Relaxed point defects in Mo2SeTe3 (P-6m2)

Each is one defect in a periodic cell, named by the atoms that it adds and removes. Nearby atoms may have rearranged, and its site needn't be the most stable one. Unless it was free, the lattice is the bulk crystal's, which may come from another functional.

Se in place of one Mo atom (Mo35Se19Te54, charge -1, atomic moments summing to 0.8 μB), loosely relaxed in r2SCAN+rVV10:
108
Lattice="10.4365 0 0 5.2183 9.0383 0 0 0 27.8433" pbc="T T T"
Mo 3.473 2.004 -0.002
Mo 6.952 2.004 -0.002
Mo 10.431 2.004 -0.002
Mo 5.213 5.017 -0.002
Mo 8.692 5.016 -0.002
Mo 12.17 5.017 -0.002
Mo 6.952 8.029 -0.002
Mo 10.431 8.029 -0.002
Mo 13.91 8.029 -0.002
Se 1.736 1.001 1.601
Se 5.215 1.002 1.601
Se 8.694 1.002 1.601
Se 3.475 4.014 1.601
Se 6.954 4.014 1.601
Se 10.433 4.014 1.601
Se 5.215 7.027 1.601
Se 8.694 7.027 1.601
Se 12.172 7.027 1.601
Te 3.48 2.011 4.966
Te 6.958 2.011 4.965
Te 10.439 2.011 4.967
Te 5.218 5.024 4.961
Te 8.699 5.022 4.964
Te 12.173 5.023 4.964
Te 6.959 8.035 4.965
Te 10.438 8.035 4.967
Te 13.914 8.035 4.963
Mo 1.745 1.008 6.785
Mo 5.224 1.01 6.783
Mo 8.702 1.009 6.781
Mo 3.482 4.027 6.781
Mo 6.961 4.028 6.781
Mo 10.439 4.025 6.787
Mo 5.221 7.035 6.78
Mo 8.701 7.032 6.782
Mo 12.181 7.033 6.784
Te 3.482 2.016 8.599
Te 6.962 2.015 8.598
Te 10.436 2.009 8.604
Te 5.217 5.026 8.606
Te 8.697 5.022 8.611
Te 12.175 5.022 8.61
Te 6.958 8.03 8.602
Te 10.436 8.034 8.601
Te 13.918 8.036 8.603
Te 1.942 0.98 11.97
Te 5.245 0.991 12.027
Te 8.542 1.008 12.004
Te 12.164 7.037 12.043
Te 3.433 4.03 12.137
Te 10.416 4.026 12.113
Te 6.93 4.055 12.1
Te 8.723 7.014 12.113
Te 5.214 7.057 12.108
Se 10.481 1.046 13.918
Mo 3.612 1.975 13.917
Mo 6.836 2.051 13.916
Mo 5.194 5.049 13.917
Mo 8.673 5.025 13.917
Mo 12.12 5.116 13.917
Mo 13.826 8.029 13.917
Mo 7.021 8.068 13.917
Mo 10.486 8.054 13.917
Te 3.432 4.03 15.698
Te 10.417 4.026 15.721
Te 6.93 4.054 15.734
Te 8.723 7.014 15.721
Te 5.214 7.057 15.727
Te 5.245 0.992 15.806
Te 8.541 1.008 15.83
Te 12.163 7.037 15.791
Te 1.943 0.979 15.864
Te 3.481 2.016 19.241
Te 6.961 2.015 19.24
Te 10.437 2.01 19.234
Te 5.216 5.026 19.234
Te 8.697 5.023 19.229
Te 12.175 5.023 19.23
Te 6.957 8.032 19.237
Te 10.436 8.035 19.237
Te 13.917 8.036 19.236
Mo 1.745 1.009 21.055
Mo 5.223 1.011 21.056
Mo 8.702 1.01 21.057
Mo 3.482 4.027 21.059
Mo 6.96 4.028 21.058
Mo 10.439 4.025 21.052
Mo 5.221 7.035 21.059
Mo 8.7 7.033 21.057
Mo 12.181 7.034 21.055
Te 3.48 2.011 22.874
Te 6.958 2.012 22.874
Te 10.439 2.012 22.872
Te 5.218 5.024 22.877
Te 8.699 5.023 22.874
Te 12.173 5.024 22.874
Te 6.959 8.036 22.874
Te 10.437 8.035 22.872
Te 13.914 8.036 22.875
Se 1.736 1.001 26.238
Se 5.215 1.002 26.238
Se 8.694 1.002 26.238
Se 3.475 4.014 26.238
Se 6.954 4.014 26.238
Se 10.433 4.014 26.238
Se 5.215 7.027 26.238
Se 8.694 7.027 26.238
Se 12.172 7.027 26.238

Te in place of one Mo atom (Mo35Se18Te55, charge +2, atomic moments summing to 1.7 μB), loosely relaxed in r2SCAN+rVV10:
108
Lattice="10.4365 0 0 5.2183 9.0383 0 0 0 27.8433" pbc="T T T"
Mo 3.474 2.005 -0.002
Mo 6.953 2.005 -0.001
Mo 10.432 2.005 -0.002
Mo 5.214 5.017 -0.002
Mo 8.692 5.017 -0.002
Mo 12.171 5.018 -0.002
Mo 6.953 8.03 -0.002
Mo 10.432 8.03 -0.002
Mo 13.911 8.03 -0.002
Se 1.737 1.002 1.601
Se 5.216 1.003 1.601
Se 8.694 1.003 1.601
Se 3.476 4.015 1.601
Se 6.955 4.015 1.601
Se 10.434 4.015 1.601
Se 5.216 7.028 1.601
Se 8.694 7.028 1.601
Se 12.173 7.028 1.601
Te 3.479 2.008 4.963
Te 6.958 2.009 4.961
Te 10.437 2.009 4.96
Te 5.217 5.02 4.959
Te 8.695 5.02 4.961
Te 12.176 5.022 4.963
Te 6.955 8.033 4.961
Te 10.438 8.035 4.967
Te 13.916 8.034 4.96
Mo 1.742 1.007 6.783
Mo 5.225 1.014 6.786
Mo 8.702 1.009 6.78
Mo 3.483 4.021 6.783
Mo 6.958 4.021 6.783
Mo 10.438 4.02 6.783
Mo 5.22 7.029 6.783
Mo 8.696 7.031 6.781
Mo 12.186 7.034 6.785
Te 3.475 2.009 8.597
Te 6.965 2.009 8.601
Te 10.435 2.007 8.603
Te 5.215 5.018 8.606
Te 8.693 5.018 8.596
Te 12.176 5.018 8.596
Te 6.953 8.032 8.596
Te 10.433 8.033 8.587
Te 13.92 8.039 8.601
Te 1.89 0.854 12.033
Te 5.246 0.992 11.971
Te 10.4 4.25 12.005
Te 8.744 7.062 12.029
Te 12.172 7.068 11.978
Te 8.598 0.936 12.109
Te 3.393 3.963 12.127
Te 6.944 4.017 12.117
Te 5.207 6.999 12.105
Mo 3.646 1.907 13.915
Mo 6.783 1.982 13.916
Te 10.571 2.137 13.919
Mo 5.172 4.996 13.915
Mo 8.642 5.148 13.916
Mo 12.176 5.209 13.916
Mo 7.018 7.896 13.916
Mo 13.817 7.884 13.916
Mo 10.491 8.078 13.916
Te 8.597 0.936 15.725
Te 3.392 3.963 15.702
Te 6.944 4.018 15.714
Te 5.207 6.998 15.727
Te 1.892 0.852 15.8
Te 10.4 4.253 15.829
Te 8.744 7.062 15.803
Te 5.246 0.992 15.86
Te 12.172 7.068 15.854
Te 3.474 2.01 19.241
Te 6.964 2.01 19.238
Te 10.435 2.007 19.235
Te 5.214 5.019 19.234
Te 8.693 5.019 19.242
Te 12.175 5.019 19.242
Te 6.953 8.032 19.242
Te 13.919 8.04 19.239
Te 10.432 8.033 19.25
Mo 1.741 1.007 21.056
Mo 5.224 1.014 21.053
Mo 8.702 1.01 21.059
Mo 3.483 4.022 21.056
Mo 6.958 4.022 21.056
Mo 10.438 4.02 21.056
Mo 5.22 7.03 21.057
Mo 8.696 7.031 21.058
Mo 12.185 7.035 21.054
Te 3.479 2.009 22.876
Te 6.957 2.009 22.879
Te 10.437 2.009 22.881
Te 5.217 5.02 22.881
Te 8.695 5.02 22.879
Te 12.175 5.022 22.876
Te 6.956 8.033 22.879
Te 10.437 8.036 22.873
Te 13.916 8.034 22.879
Se 1.737 1.002 26.239
Se 5.216 1.003 26.239
Se 8.694 1.003 26.239
Se 3.476 4.015 26.239
Se 6.955 4.015 26.239
Se 10.434 4.015 26.239
Se 5.216 7.028 26.24
Se 8.694 7.028 26.239
Se 12.173 7.028 26.239

Te in place of one Mo atom (Mo35Se18Te55, charge -2), relaxed in r2SCAN+rVV10:
108
Lattice="10.4365 0 0 5.2183 9.0383 0 0 0 27.8433" pbc="T T T"
Te 10.422 1.505 0.002
Mo 3.605 1.98 0.002
Mo 6.818 1.998 0.001
Mo 5.208 5.02 0.001
Mo 8.689 5.085 0.001
Mo 12.169 5.098 0.001
Mo 7.018 8.025 0.001
Mo 10.438 8.045 0.002
Mo 13.848 7.997 0.002
Se 3.462 4.017 1.587
Se 6.955 4.026 1.586
Se 10.42 4.144 1.611
Se 5.221 7.031 1.592
Se 8.709 7.031 1.602
Se 12.159 7.037 1.626
Se 1.983 0.916 1.71
Se 8.434 0.908 1.73
Se 5.223 0.975 1.662
Te 3.481 2.012 4.936
Te 6.957 2.013 4.938
Te 10.436 2.009 4.923
Te 5.219 5.023 4.928
Te 8.691 5.019 4.928
Te 12.178 5.021 4.929
Te 6.953 8.027 4.937
Te 10.436 8.032 4.934
Te 13.92 8.031 4.936
Mo 10.437 4.021 6.749
Mo 1.742 1.008 6.753
Mo 5.221 1.005 6.757
Mo 8.704 1.007 6.755
Mo 3.486 4.024 6.76
Mo 6.955 4.025 6.763
Mo 5.22 7.027 6.764
Mo 8.701 7.03 6.758
Mo 12.179 7.034 6.757
Te 3.477 2.007 8.571
Te 6.957 2.005 8.571
Te 10.437 2.01 8.569
Te 5.216 5.02 8.584
Te 8.698 5.018 8.572
Te 12.172 5.019 8.569
Te 6.957 8.034 8.571
Te 10.435 8.032 8.573
Te 13.912 8.034 8.573
Te 1.741 1.005 12.1
Te 5.22 1.005 12.101
Te 8.699 1.005 12.101
Te 3.481 4.018 12.101
Te 6.96 4.018 12.101
Te 10.438 4.017 12.1
Te 5.22 7.031 12.101
Te 8.698 7.03 12.101
Te 12.178 7.031 12.101
Mo 3.477 2.005 13.922
Mo 6.956 2.006 13.922
Mo 10.435 2.006 13.922
Mo 5.217 5.019 13.922
Mo 8.696 5.018 13.922
Mo 12.174 5.019 13.922
Mo 6.956 8.031 13.922
Mo 10.435 8.031 13.922
Mo 13.914 8.032 13.922
Te 1.741 1.005 15.743
Te 5.221 1.005 15.742
Te 8.7 1.005 15.743
Te 3.481 4.018 15.742
Te 6.96 4.018 15.743
Te 10.438 4.017 15.743
Te 5.22 7.031 15.743
Te 8.698 7.03 15.743
Te 12.178 7.031 15.742
Te 3.479 2.008 19.276
Te 6.958 2.006 19.274
Te 10.438 2.011 19.276
Te 5.217 5.021 19.261
Te 8.7 5.019 19.274
Te 12.173 5.02 19.277
Te 6.958 8.035 19.273
Te 10.436 8.034 19.272
Te 13.913 8.035 19.271
Mo 1.742 1.008 21.092
Mo 5.223 1.006 21.088
Mo 8.705 1.009 21.09
Mo 3.487 4.026 21.086
Mo 6.956 4.026 21.081
Mo 10.439 4.021 21.096
Mo 5.22 7.027 21.08
Mo 8.701 7.032 21.087
Mo 12.179 7.034 21.088
Te 3.482 2.012 22.907
Te 6.958 2.015 22.907
Te 10.437 2.009 22.923
Te 5.22 5.024 22.917
Te 8.691 5.02 22.916
Te 12.178 5.022 22.917
Te 6.953 8.027 22.907
Te 10.436 8.032 22.912
Te 13.921 8.031 22.908
Se 1.984 0.915 26.136
Se 8.432 0.906 26.115
Se 5.223 0.976 26.184
Se 10.421 4.146 26.233
Se 8.709 7.032 26.244
Se 12.159 7.038 26.221
Se 3.462 4.017 26.259
Se 6.955 4.026 26.259
Se 5.221 7.032 26.254

Te in place of one Mo atom (Mo35Se18Te55, charge +1, atomic moments summing to 0.8 μB), relaxed in r2SCAN+rVV10:
108
Lattice="10.4365 0 0 5.2183 9.0383 0 0 0 27.8433" pbc="T T T"
Mo 3.474 2.005 -0.001
Mo 6.953 2.005 -0.001
Mo 10.432 2.005 -0.001
Mo 5.213 5.017 -0.001
Mo 8.692 5.017 -0.001
Mo 12.171 5.017 -0.001
Mo 6.953 8.03 -0.001
Mo 10.432 8.03 -0.001
Mo 13.911 8.03 -0.001
Se 1.736 1.002 1.603
Se 5.215 1.002 1.603
Se 8.694 1.002 1.603
Se 3.475 4.015 1.603
Se 6.954 4.014 1.603
Se 10.433 4.015 1.603
Se 5.215 7.027 1.603
Se 8.694 7.027 1.603
Se 12.172 7.027 1.603
Te 3.48 2.008 4.967
Te 6.959 2.01 4.965
Te 10.44 2.01 4.965
Te 5.218 5.02 4.963
Te 8.697 5.021 4.965
Te 12.176 5.023 4.967
Te 6.957 8.033 4.964
Te 10.439 8.036 4.97
Te 13.917 8.034 4.965
Mo 1.744 1.006 6.787
Mo 5.225 1.014 6.789
Mo 8.705 1.01 6.783
Mo 3.484 4.021 6.786
Mo 6.959 4.022 6.786
Mo 10.439 4.022 6.788
Mo 5.222 7.03 6.786
Mo 8.698 7.033 6.784
Mo 12.185 7.034 6.788
Te 3.477 2.01 8.602
Te 6.966 2.011 8.601
Te 10.437 2.008 8.606
Te 5.215 5.018 8.608
Te 8.693 5.021 8.599
Te 12.177 5.02 8.6
Te 6.955 8.031 8.601
Te 10.434 8.034 8.592
Te 13.922 8.04 8.6
Te 5.259 0.992 11.957
Te 10.41 4.258 12.005
Te 8.751 7.063 12.042
Te 12.178 7.076 11.96
Te 1.891 0.861 12.051
Te 8.596 0.928 12.104
Te 3.367 3.949 12.147
Te 6.937 4.022 12.122
Te 5.207 6.989 12.111
Mo 3.675 1.875 13.916
Mo 6.783 1.982 13.916
Te 10.498 2.132 13.918
Mo 5.152 4.986 13.916
Mo 8.649 5.126 13.916
Mo 12.158 5.25 13.917
Mo 7.009 7.9 13.915
Mo 13.81 7.877 13.916
Mo 10.513 8.089 13.916
Te 8.595 0.928 15.73
Te 3.367 3.949 15.686
Te 6.938 4.022 15.709
Te 5.207 6.989 15.721
Te 1.892 0.86 15.781
Te 10.409 4.259 15.829
Te 8.751 7.063 15.79
Te 5.26 0.992 15.876
Te 12.177 7.077 15.873
Te 3.477 2.01 19.237
Te 6.966 2.011 19.237
Te 10.437 2.009 19.232
Te 5.215 5.019 19.231
Te 8.693 5.021 19.239
Te 12.178 5.021 19.239
Te 6.955 8.031 19.238
Te 10.434 8.034 19.245
Te 13.921 8.04 19.238
Mo 5.224 1.013 21.05
Mo 1.743 1.007 21.051
Mo 8.705 1.011 21.055
Mo 3.483 4.022 21.052
Mo 6.959 4.022 21.052
Mo 10.439 4.023 21.051
Mo 5.221 7.03 21.052
Mo 8.698 7.033 21.054
Mo 12.184 7.035 21.05
Te 3.48 2.008 22.871
Te 6.959 2.01 22.873
Te 10.44 2.011 22.874
Te 5.218 5.021 22.874
Te 8.696 5.021 22.873
Te 12.176 5.023 22.871
Te 6.957 8.034 22.873
Te 10.439 8.036 22.87
Te 13.917 8.035 22.873
Se 1.736 1.002 26.238
Se 5.215 1.002 26.238
Se 8.694 1.002 26.238
Se 3.475 4.015 26.238
Se 6.954 4.014 26.238
Se 10.433 4.015 26.238
Se 5.215 7.027 26.238
Se 8.694 7.027 26.238
Se 12.172 7.027 26.238

Te in place of one Mo atom (Mo35Se18Te55, charge -1, atomic moments summing to 0.8 μB), loosely relaxed in r2SCAN+rVV10:
108
Lattice="10.4365 0 0 5.2183 9.0383 0 0 0 27.8433" pbc="T T T"
Te 10.437 1.486 0.001
Mo 3.582 1.974 0.001
Mo 6.82 1.977 0.001
Mo 5.204 5.015 0.001
Mo 8.713 5.104 0.001
Mo 12.164 5.109 0.001
Mo 7.004 8.02 0.001
Mo 10.439 8.039 0.001
Mo 13.855 7.994 0.001
Se 3.457 4.014 1.587
Se 6.968 4.026 1.579
Se 10.422 4.159 1.603
Se 5.218 7.022 1.596
Se 8.703 7.046 1.607
Se 12.162 7.045 1.631
Se 1.981 0.91 1.714
Se 8.443 0.917 1.719
Se 5.211 0.972 1.655
Te 3.481 2.01 4.943
Te 6.956 2.011 4.945
Te 10.435 2.008 4.932
Te 5.218 5.021 4.936
Te 8.693 5.021 4.936
Te 12.176 5.022 4.936
Te 6.954 8.028 4.943
Te 10.436 8.032 4.942
Te 13.917 8.03 4.942
Mo 1.741 1.007 6.756
Mo 5.221 1.005 6.761
Mo 8.701 1.007 6.757
Mo 3.482 4.022 6.76
Mo 6.958 4.023 6.762
Mo 10.438 4.021 6.753
Mo 5.22 7.028 6.763
Mo 8.7 7.03 6.76
Mo 12.178 7.032 6.76
Te 3.476 2.007 8.573
Te 6.957 2.006 8.573
Te 10.436 2.009 8.571
Te 5.215 5.018 8.58
Te 8.697 5.018 8.574
Te 12.171 5.019 8.573
Te 6.956 8.033 8.574
Te 10.434 8.031 8.576
Te 13.913 8.033 8.575
Te 1.742 1.006 12.103
Te 5.221 1.006 12.104
Te 8.7 1.006 12.104
Te 3.482 4.019 12.104
Te 6.961 4.019 12.104
Te 10.439 4.019 12.104
Te 5.221 7.032 12.104
Te 8.7 7.032 12.104
Te 12.179 7.032 12.104
Mo 3.478 2.007 13.922
Mo 6.957 2.007 13.922
Mo 10.436 2.007 13.922
Mo 5.218 5.019 13.922
Mo 8.697 5.019 13.922
Mo 12.175 5.019 13.922
Mo 6.957 8.032 13.922
Mo 10.436 8.032 13.922
Mo 13.915 8.032 13.922
Te 1.742 1.006 15.74
Te 5.221 1.006 15.74
Te 8.7 1.006 15.74
Te 3.482 4.019 15.74
Te 6.961 4.019 15.74
Te 10.439 4.019 15.74
Te 5.221 7.032 15.74
Te 8.7 7.032 15.74
Te 12.179 7.032 15.74
Te 3.477 2.007 19.272
Te 6.959 2.007 19.272
Te 10.437 2.009 19.275
Te 5.216 5.019 19.264
Te 8.698 5.019 19.272
Te 12.173 5.019 19.272
Te 6.958 8.034 19.271
Te 10.436 8.031 19.269
Te 13.914 8.034 19.271
Mo 1.742 1.008 21.089
Mo 5.222 1.005 21.084
Mo 8.702 1.008 21.088
Mo 3.483 4.023 21.084
Mo 6.958 4.024 21.083
Mo 10.439 4.021 21.092
Mo 5.221 7.029 21.081
Mo 8.701 7.031 21.085
Mo 12.179 7.032 21.085
Te 3.482 2.01 22.901
Te 6.956 2.012 22.9
Te 10.436 2.009 22.914
Te 5.219 5.022 22.908
Te 8.693 5.021 22.909
Te 12.177 5.022 22.91
Te 6.955 8.028 22.901
Te 10.437 8.032 22.903
Te 13.918 8.03 22.902
Se 1.981 0.91 26.131
Se 8.443 0.917 26.127
Se 5.211 0.972 26.191
Se 10.422 4.159 26.242
Se 5.218 7.022 26.25
Se 8.704 7.046 26.239
Se 12.162 7.046 26.214
Se 3.457 4.014 26.259
Se 6.968 4.026 26.266

Mo in place of one Se atom (Mo37Se17Te54, charge +2), relaxed in r2SCAN+rVV10:
108
Lattice="10.4365 0 0 5.2183 9.0383 0 0 0 27.8433" pbc="T T T"
Mo 6.943 1.991 0.017
Mo 5.196 5.016 0.019
Mo 8.698 5.021 0.03
Mo 12.166 5.058 0.043
Mo 10.464 8.007 0.045
Mo 13.894 8.023 0.047
Mo 3.375 1.948 0.103
Mo 10.478 1.998 0.062
Mo 6.971 8.066 0.057
Se 5.204 0.974 1.646
Se 8.692 1 1.644
Se 3.441 4.02 1.646
Se 6.954 4.016 1.624
Se 10.463 4.015 1.648
Se 5.211 7.035 1.645
Se 8.709 7.05 1.648
Mo 1.706 0.979 1.701
Se 12.184 7.034 1.66
Te 3.455 1.993 4.886
Te 6.957 2.005 4.892
Te 10.46 1.994 4.887
Te 5.218 5.018 4.892
Te 8.702 5.02 4.894
Te 12.177 5.028 4.891
Te 10.444 8.03 4.891
Te 13.914 8.03 4.891
Te 6.958 8.058 4.887
Mo 1.744 1.006 6.728
Mo 5.217 1.003 6.701
Mo 8.706 1.004 6.701
Mo 3.476 4.016 6.701
Mo 6.962 4.019 6.705
Mo 10.452 4.018 6.703
Mo 5.222 7.037 6.701
Mo 8.705 7.042 6.702
Mo 12.183 7.035 6.71
Te 3.484 2.01 8.535
Te 6.958 2.005 8.524
Te 10.433 2.01 8.534
Te 5.218 5.021 8.525
Te 8.702 5.023 8.523
Te 12.179 5.02 8.533
Te 6.958 8.027 8.535
Te 10.437 8.035 8.533
Te 13.921 8.035 8.532
Te 1.749 1.01 12.115
Te 5.227 1.009 12.117
Te 8.706 1.009 12.117
Te 3.488 4.022 12.117
Te 6.967 4.022 12.116
Te 10.445 4.023 12.116
Te 5.227 7.035 12.117
Te 8.706 7.035 12.116
Te 12.185 7.035 12.117
Mo 3.483 2.01 13.935
Mo 6.962 2.01 13.936
Mo 10.442 2.01 13.935
Mo 5.223 5.022 13.936
Mo 8.702 5.022 13.936
Mo 12.181 5.023 13.936
Mo 6.963 8.036 13.935
Mo 10.441 8.035 13.936
Mo 13.921 8.035 13.936
Te 1.746 1.008 15.756
Te 5.225 1.008 15.756
Te 8.704 1.008 15.756
Te 3.486 4.021 15.756
Te 6.965 4.021 15.756
Te 10.443 4.02 15.756
Te 5.226 7.034 15.756
Te 8.704 7.033 15.756
Te 12.184 7.034 15.756
Te 3.475 2.006 19.257
Te 6.954 2.007 19.258
Te 10.433 2.006 19.257
Te 5.216 5.018 19.258
Te 8.692 5.018 19.258
Te 12.172 5.019 19.257
Te 6.955 8.031 19.257
Te 10.433 8.031 19.257
Te 13.911 8.031 19.257
Mo 1.739 1.005 21.08
Mo 5.22 1.005 21.08
Mo 8.698 1.005 21.08
Mo 3.48 4.02 21.08
Mo 6.958 4.017 21.084
Mo 10.437 4.019 21.081
Mo 5.219 7.031 21.08
Mo 8.698 7.03 21.081
Mo 12.176 7.03 21.081
Te 3.477 2.007 22.897
Te 6.955 2.004 22.902
Te 10.433 2.006 22.897
Te 5.214 5.019 22.902
Te 8.695 5.018 22.9
Te 12.174 5.018 22.898
Te 6.955 8.031 22.897
Te 10.434 8.033 22.897
Te 13.913 8.032 22.898
Se 1.733 1.001 26.232
Se 5.206 0.976 26.301
Se 8.703 0.987 26.291
Se 3.451 4.021 26.299
Se 6.955 4.017 26.272
Se 10.446 4.038 26.274
Se 5.203 7.042 26.289
Se 8.723 7.027 26.273
Se 12.183 7.034 26.266

Mo in place of one Se atom (Mo37Se17Te54, charge +1, atomic moments summing to 0.9 μB), loosely relaxed in r2SCAN+rVV10:
108
Lattice="10.4365 0 0 5.2183 9.0383 0 0 0 27.8433" pbc="T T T"
Mo 6.95 1.999 0.03
Mo 10.469 1.981 0.045
Mo 5.204 5.018 0.031
Mo 8.696 5.016 0.041
Mo 12.168 5.046 0.046
Mo 10.456 8.006 0.049
Mo 6.958 8.081 0.043
Mo 3.401 1.963 0.064
Mo 13.883 8.012 0.053
Se 5.193 0.979 1.645
Se 8.703 0.989 1.649
Se 3.445 4.011 1.648
Se 6.955 4.018 1.635
Se 10.464 3.994 1.648
Se 5.21 7.053 1.644
Se 8.693 7.065 1.643
Se 12.171 7.025 1.659
Mo 1.73 1.015 1.827
Te 3.455 1.993 4.887
Te 6.956 2.008 4.89
Te 10.456 1.995 4.889
Te 5.218 5.021 4.889
Te 8.7 5.021 4.891
Te 12.176 5.029 4.889
Te 10.442 8.031 4.889
Te 13.914 8.034 4.889
Te 6.957 8.056 4.887
Mo 1.741 1.005 6.731
Mo 5.217 1.005 6.702
Mo 8.702 1.006 6.703
Mo 3.477 4.018 6.701
Mo 6.96 4.02 6.705
Mo 10.449 4.018 6.704
Mo 5.221 7.037 6.702
Mo 8.703 7.041 6.703
Mo 12.183 7.036 6.709
Te 3.483 2.011 8.533
Te 6.956 2.007 8.524
Te 10.431 2.012 8.534
Te 5.216 5.021 8.523
Te 8.7 5.022 8.522
Te 12.178 5.022 8.529
Te 6.957 8.026 8.535
Te 10.437 8.035 8.53
Te 13.919 8.036 8.53
Te 1.754 1.014 12.081
Te 5.234 1.014 12.082
Te 8.711 1.014 12.082
Te 3.494 4.028 12.082
Te 6.973 4.027 12.081
Te 10.452 4.028 12.082
Te 5.233 7.039 12.082
Te 8.713 7.04 12.082
Te 12.191 7.04 12.081
Mo 3.491 2.015 13.9
Mo 6.97 2.016 13.901
Mo 10.448 2.015 13.9
Mo 5.231 5.028 13.901
Mo 8.709 5.028 13.901
Mo 12.188 5.029 13.901
Mo 6.97 8.041 13.9
Mo 10.449 8.04 13.901
Mo 13.927 8.04 13.901
Te 1.755 1.014 15.72
Te 5.234 1.014 15.721
Te 8.713 1.014 15.721
Te 3.495 4.027 15.721
Te 6.974 4.027 15.721
Te 10.452 4.027 15.721
Te 5.234 7.04 15.721
Te 8.713 7.04 15.721
Te 12.192 7.04 15.721
Te 3.472 1.999 19.288
Te 6.951 2 19.288
Te 10.429 1.999 19.288
Te 5.212 5.012 19.288
Te 8.689 5.011 19.288
Te 12.168 5.012 19.287
Te 6.951 8.024 19.288
Te 10.43 8.024 19.287
Te 13.907 8.024 19.287
Mo 1.735 0.999 21.108
Mo 5.216 0.998 21.108
Mo 8.693 0.999 21.108
Mo 3.475 4.013 21.107
Mo 6.953 4.011 21.111
Mo 10.432 4.013 21.108
Mo 5.214 7.024 21.108
Mo 8.694 7.024 21.109
Mo 12.171 7.024 21.109
Te 3.473 2 22.923
Te 6.95 1.998 22.928
Te 10.428 2 22.924
Te 5.209 5.013 22.927
Te 8.689 5.013 22.927
Te 12.168 5.012 22.924
Te 6.95 8.025 22.924
Te 10.429 8.025 22.925
Te 13.908 8.026 22.924
Se 1.734 0.999 26.256
Se 5.21 0.987 26.298
Se 8.692 0.98 26.293
Se 3.458 4.028 26.297
Se 6.955 4.017 26.285
Se 10.443 4.028 26.288
Se 5.197 7.033 26.298
Se 8.703 7.025 26.289
Se 12.171 7.026 26.273

Mo in place of one Te atom (Mo37Se18Te53, charge +2), relaxed in r2SCAN+rVV10:
108
Lattice="10.4365 0 0 5.2183 9.0383 0 0 0 27.8433" pbc="T T T"
Mo 3.474 2.003 0.003
Mo 6.953 2.003 0.003
Mo 10.432 2.003 0.004
Mo 5.214 5.015 0.003
Mo 8.692 5.015 0.003
Mo 12.171 5.015 0.003
Mo 6.953 8.028 0.004
Mo 10.432 8.028 0.003
Mo 13.911 8.028 0.003
Se 1.736 1 1.607
Se 5.215 1 1.607
Se 8.694 1 1.607
Se 3.476 4.013 1.607
Se 6.955 4.012 1.607
Se 10.434 4.013 1.607
Se 5.215 7.025 1.607
Se 8.694 7.025 1.607
Se 12.173 7.025 1.607
Te 3.483 1.997 5.001
Te 6.953 1.993 5.016
Te 10.426 1.997 4.999
Te 5.214 5.003 5.016
Te 8.694 5.004 5.017
Te 12.175 5.006 5.011
Te 6.954 8.009 4.999
Te 10.435 8.02 5.011
Te 13.914 8.019 5.011
Mo 1.738 0.992 6.806
Mo 5.215 0.994 6.839
Mo 8.701 0.995 6.837
Mo 3.477 4.002 6.839
Mo 6.957 4.005 6.841
Mo 10.443 4.002 6.835
Mo 5.221 7.02 6.835
Mo 8.698 7.024 6.833
Mo 12.178 7.019 6.835
Te 3.45 1.979 8.645
Te 6.955 1.989 8.649
Te 10.455 1.982 8.643
Te 5.21 5.008 8.649
Te 8.699 5.009 8.643
Te 12.173 5.007 8.646
Te 6.954 8.04 8.639
Te 10.433 8.019 8.644
Te 13.915 8.02 8.642
Te 6.953 4.029 12.019
Te 12.189 7.059 12.017
Te 5.162 1.007 12.083
Te 8.751 1.016 12.076
Te 3.435 3.995 12.079
Te 10.479 4 12.059
Te 5.24 7.097 12.073
Te 8.686 7.105 12.057
Mo 1.776 1.045 12.216
Mo 3.336 1.947 13.901
Mo 10.603 1.948 13.866
Mo 6.954 2.051 13.873
Mo 5.239 5.021 13.869
Mo 8.671 5.023 13.858
Mo 12.169 5.091 13.884
Mo 10.475 8.019 13.884
Mo 13.883 8.031 13.883
Mo 6.971 8.235 13.866
Te 5.227 1.01 15.691
Te 8.711 1.024 15.679
Te 6.961 4.037 15.697
Te 3.472 4.054 15.692
Te 10.442 4.051 15.684
Te 8.71 7.046 15.684
Te 5.225 7.057 15.679
Te 12.186 7.055 15.748
Te 1.742 1.025 15.913
Te 3.481 2.017 19.207
Te 6.955 2.012 19.201
Te 10.429 2.017 19.209
Te 5.214 5.028 19.201
Te 8.694 5.028 19.202
Te 12.173 5.026 19.202
Te 6.954 8.036 19.209
Te 10.432 8.04 19.202
Te 13.915 8.041 19.201
Mo 1.741 1.015 21.016
Mo 5.222 1.012 21.017
Mo 8.697 1.011 21.018
Mo 3.48 4.03 21.017
Mo 6.959 4.027 21.013
Mo 10.437 4.03 21.018
Mo 5.216 7.039 21.018
Mo 8.7 7.038 21.018
Mo 12.177 7.04 21.013
Te 3.477 2.014 22.84
Te 6.955 2.014 22.841
Te 10.434 2.013 22.84
Te 5.217 5.026 22.841
Te 8.693 5.026 22.842
Te 12.174 5.028 22.841
Te 6.955 8.04 22.84
Te 10.436 8.038 22.841
Te 13.911 8.038 22.842
Se 1.736 1 26.242
Se 5.215 1 26.242
Se 8.694 1 26.242
Se 3.476 4.013 26.242
Se 6.954 4.013 26.242
Se 10.434 4.013 26.242
Se 5.215 7.026 26.242
Se 8.694 7.026 26.242
Se 12.173 7.025 26.241
